Relaxed point defects in Hg2CdSeS2 (Cmc21)

Each is one defect in a periodic cell, named by the atoms that it adds and removes. Nearby atoms may have rearranged, and its site needn't be the most stable one. Unless it was free, the lattice is the bulk crystal's, which may come from another functional.

Na in place of one Hg atom (Cd8Hg15NaS16Se8, charge +1), loosely relaxed in r2SCAN+rVV10:
48
Lattice="0 7.2995 -6.891 0 7.2995 6.891 12.642 0 0" pbc="T T T"
Na 3.658 7.402 -6.32
S 2.065 8.554 -4.516
Se 6.3 8.578 -4.431
S 10.509 8.564 -4.413
Se 12.578 4.746 -4.303
S 8.37 4.901 -4.329
S 4.096 5.026 -4.305
Hg 10.458 6.184 -3.575
Cd 0.009 9.631 -3.608
Hg 4.04 9.794 -3.611
Cd 6.293 6.096 -3.516
Hg 1.828 6.351 -3.431
Hg 8.472 9.771 -3.439
S 10.468 6.198 -0.975
S 4.268 9.564 -1.033
Se 0.094 9.836 -0.966
S 8.734 2.512 -0.946
S 2.152 6.005 -0.918
Se 6.227 5.954 -0.887
S 8.402 9.788 -0.889
S 10.289 13.301 -0.888
Se 6.038 13.5 -0.882
Se 0.56 1.609 -0.845
S 4.263 2.36 -0.795
Cd 6.579 1.503 -0.193
Hg 10.688 1.109 -0.11
Cd 6.403 8.436 -0.116
Cd 12.465 12.318 -0.07
Hg 8.475 4.89 0.02
Cd 12.585 5.416 0.014
Hg 2.161 8.421 -0.047
Hg 10.519 8.644 -0.048
Hg 8.151 12.193 0.028
Hg 4.102 4.63 0.189
Hg 4.485 11.553 0.304
Se 12.563 4.88 2.534
S 10.59 8.504 2.523
Se 6.309 8.602 2.53
S 2.254 8.676 2.472
S 8.337 4.877 2.562
S 4.077 4.972 2.698
Cd 6.265 6.082 3.365
Hg 2.015 6.318 3.362
Hg 8.524 9.783 3.378
Hg 10.363 6.148 3.466
Cd 0.075 9.521 3.458
Hg 4.244 9.942 3.644
S 1.458 6.846 5.914

Na in place of one Hg atom (Cd16Hg31NaS32Se16, charge -1), relaxed in r2SCAN+rVV10:
96
Lattice="12.642 -7.2995 0 -12.642 -7.2995 0 0 -7.2995 -13.7821" pbc="T T T"
Na -10.382 -13.471 -13.754
Hg -2.151 -13.43 -13.77
Se -0.001 -17.028 -11.26
Se -6.322 -13.367 -11.258
Se 6.323 -13.374 -11.252
Se 0.011 -9.734 -11.259
S -4.208 -17.038 -11.226
S 4.219 -17.042 -11.23
S -2.112 -13.39 -11.215
S 2.122 -13.396 -11.226
S 10.528 -13.387 -11.235
S -4.194 -9.741 -11.225
S 4.2 -9.742 -11.233
S -10.54 -13.379 -11.146
Cd -6.33 -15.883 -10.468
Cd 6.328 -15.891 -10.464
Cd 0.009 -12.238 -10.456
Cd 0.005 -19.544 -10.43
Hg -2.159 -15.79 -10.342
Hg 2.175 -15.799 -10.349
Hg -8.525 -12.146 -10.332
Hg -4.162 -12.137 -10.338
Hg 4.155 -12.123 -10.342
Hg 8.498 -12.137 -10.345
Hg -2.147 -8.475 -10.349
Hg 2.17 -8.441 -10.336
S -2.116 -15.802 -7.786
S 2.123 -15.804 -7.79
S -8.418 -12.155 -7.761
S -4.197 -12.154 -7.78
Se 0.009 -12.172 -7.815
S 4.213 -12.158 -7.788
S 8.444 -12.153 -7.787
Se -6.314 -8.523 -7.822
S -2.114 -8.505 -7.787
S 2.12 -8.519 -7.766
Se 6.326 -8.521 -7.82
Se -0.006 -4.868 -7.783
Cd 0.003 -16.95 -7.011
Cd -6.309 -13.311 -6.998
Cd 6.33 -13.311 -7.018
Cd 0.001 -9.659 -7.007
Hg -2.158 -13.411 -6.888
Hg 2.175 -13.413 -6.878
Hg -8.482 -9.763 -6.888
Hg -4.152 -9.76 -6.884
Hg 4.16 -9.765 -6.887
Hg 8.49 -9.762 -6.885
Hg -2.168 -6.116 -6.875
Hg 2.174 -6.116 -6.901
Se 0.013 -9.728 -4.37
Se -6.307 -6.09 -4.385
Se 6.335 -6.081 -4.36
Se -0.004 -2.432 -4.378
S -2.103 -13.397 -4.344
S 2.131 -13.396 -4.341
S -8.422 -9.742 -4.344
S -4.197 -9.747 -4.333
S 4.215 -9.742 -4.344
S 8.446 -9.745 -4.334
S -2.111 -6.101 -4.326
S 2.128 -6.097 -4.336
Cd 6.327 -8.596 -3.556
Cd 0.012 -4.941 -3.566
Cd 0.009 -12.239 -3.531
Cd -6.313 -8.592 -3.544
Hg -4.135 -12.141 -3.43
Hg 4.173 -12.136 -3.411
Hg -10.473 -8.496 -3.419
Hg -2.15 -8.497 -3.432
Hg 2.179 -8.491 -3.425
Hg 10.487 -8.483 -3.421
Hg -4.158 -4.843 -3.438
Hg 4.161 -4.83 -3.439
S -4.195 -12.162 -0.884
Se 0.062 -12.163 -0.927
S 4.296 -12.136 -0.919
S -10.55 -8.592 -0.924
Se -6.323 -8.526 -0.905
S -2.118 -8.509 -0.884
S 2.131 -8.513 -0.876
Se 6.336 -8.509 -0.919
S 10.53 -8.5 -0.875
S -4.162 -4.852 -0.888
Se 0.006 -4.906 -0.925
S 4.23 -4.875 -0.891
Cd 0 -9.686 -0.139
Cd -6.289 -5.993 -0.131
Cd 6.342 -6.009 -0.114
Cd 0.002 -2.389 -0.132
Hg -2.079 -13.362 -0.034
Hg -4.156 -9.771 -0.005
Hg 4.177 -9.813 -0.017
Hg 2.186 -6.118 -0.004
Hg -4.151 -2.457 -0.002
Hg 4.101 -2.462 -0.021

One Se vacancy (Cd12Hg24S24Se11), relaxed in r2SCAN+rVV10:
71
Lattice="12.642 0 0 -6.321 -10.9493 0 -12.642 -21.8986 -13.7821" pbc="T T T"
Hg -10.445 -27.994 -13.761
Hg -8.404 -31.637 -13.652
Hg -16.766 -31.666 -13.623
S -14.714 -27.998 -11.269
Se -12.551 -24.315 -11.268
Se -6.324 -20.671 -11.262
S -10.486 -28.009 -11.194
S -8.427 -24.331 -11.247
S -4.192 -24.331 -11.22
Se -6.295 -28.026 -11.137
S -10.417 -20.715 -11.117
S -1.987 -20.66 -11.072
Cd -12.613 -26.833 -10.468
Hg -4.091 -26.728 -10.366
Cd -6.318 -23.182 -10.424
Hg -2.103 -23.137 -10.397
Hg -4.15 -19.489 -10.371
Hg -8.484 -26.697 -10.318
Cd 0.163 -19.564 -10.261
Hg -8.385 -19.338 -10.153
Hg -10.407 -23.158 -10.123
S -2.084 -23.166 -7.792
Se -6.299 -23.134 -7.781
S -4.23 -19.423 -7.769
S 2.235 -15.893 -7.792
Se -6.279 -15.794 -7.808
S -10.568 -22.838 -7.669
S -8.601 -19.557 -7.686
S -2.055 -15.778 -7.75
Hg 1.059 -19.851 -7.484
Cd -6.403 -20.587 -7.004
Cd 0.085 -16.861 -6.975
Cd -6.219 -13.273 -6.964
Hg 2.163 -13.518 -6.901
Hg -2.282 -13.273 -6.908
Hg -8.307 -17.222 -6.846
Hg -4.11 -16.994 -6.835
Hg -2.617 -20.996 -6.723
S -4.287 -9.68 -4.678
Se -0.036 -17.067 -4.366
S -4.176 -17.067 -4.29
S -8.422 -17.036 -4.297
Se -6.302 -13.385 -4.321
S -2.147 -13.36 -4.33
S 2.113 -13.389 -4.334
S 4.2 -9.75 -4.291
Se -0.034 -9.689 -4.346
Cd -0.012 -12.218 -3.586
Hg -4.169 -11.929 -3.55
Cd -6.295 -15.907 -3.528
Hg 2.141 -15.801 -3.472
Cd 6.391 -8.648 -3.53
Hg -2.363 -8.547 -3.535
Hg -2.181 -15.723 -3.408
Hg 4.17 -12.182 -3.389
Hg 2.127 -8.518 -3.355
S -4.197 -12.092 -0.961
S -2.132 -8.559 -0.957
Se 0.02 -12.18 -0.928
Se 6.371 -8.536 -0.893
Se 0.023 -4.872 -0.885
S 8.439 -4.885 -0.887
S 4.216 -12.13 -0.83
S 2.169 -8.525 -0.808
S 4.255 -4.856 -0.85
Cd 0 -9.657 -0.139
Hg -2.151 -6.186 -0.066
Cd 0.046 -2.334 -0.141
Cd 6.348 -6.04 -0.024
Hg 8.496 -2.493 -0.013
Hg 4.118 -2.416 -0.049
